Relaxed surfaces of GeSe (R3m)

Miller indices refer to the conventional cell with roughly a = 3.9 Å, c = 9.9 Å. A slab's termination, or an adsorbate's site, needn't be the most stable one. Unless it was free, the lattice is the bulk crystal's, which may come from another functional.

A (21-37) slab (15 Ge and 15 Se atoms), relaxed in r2SCAN+rVV10 with the first 10 atoms held:
30
Lattice="6.9068 0 0 0.8514 6.8541 0 0 0 27.705" pbc="T T F"
Se 5.239 6.356 11.797
Ge 6.668 3.62 12.03
Se 0.805 1.322 12.767
Ge 3.087 5.441 12.999
Se 4.13 3.143 13.736
Ge 5.56 0.408 13.969
Se 7.455 4.963 14.705
Ge 1.978 2.228 14.938
Se 3.873 6.784 15.675
Ge 5.303 4.049 15.908
Se 3.07 4.396 7.077
Ge 4.127 2.144 7.551
Se 6.549 6.091 7.901
Ge 0.935 3.86 8.321
Se 2.215 0.944 8.801
Ge 4.326 5.431 9.087
Se 5.383 2.641 9.79
Ge 6.646 0.193 10.029
Se 1.831 4.475 10.708
Ge 3.222 1.858 11.07
Se 6.368 1.735 16.696
Ge 1.83 5.898 16.992
Se 2.902 3.529 17.591
Ge 4.204 0.968 17.995
Se 6.037 5.356 18.534
Ge 0.491 2.488 18.965
Se 1.567 0.21 19.498
Ge 4.041 4.282 19.699
Se 5.173 1.903 20.377
Ge 7.166 6.439 20.582
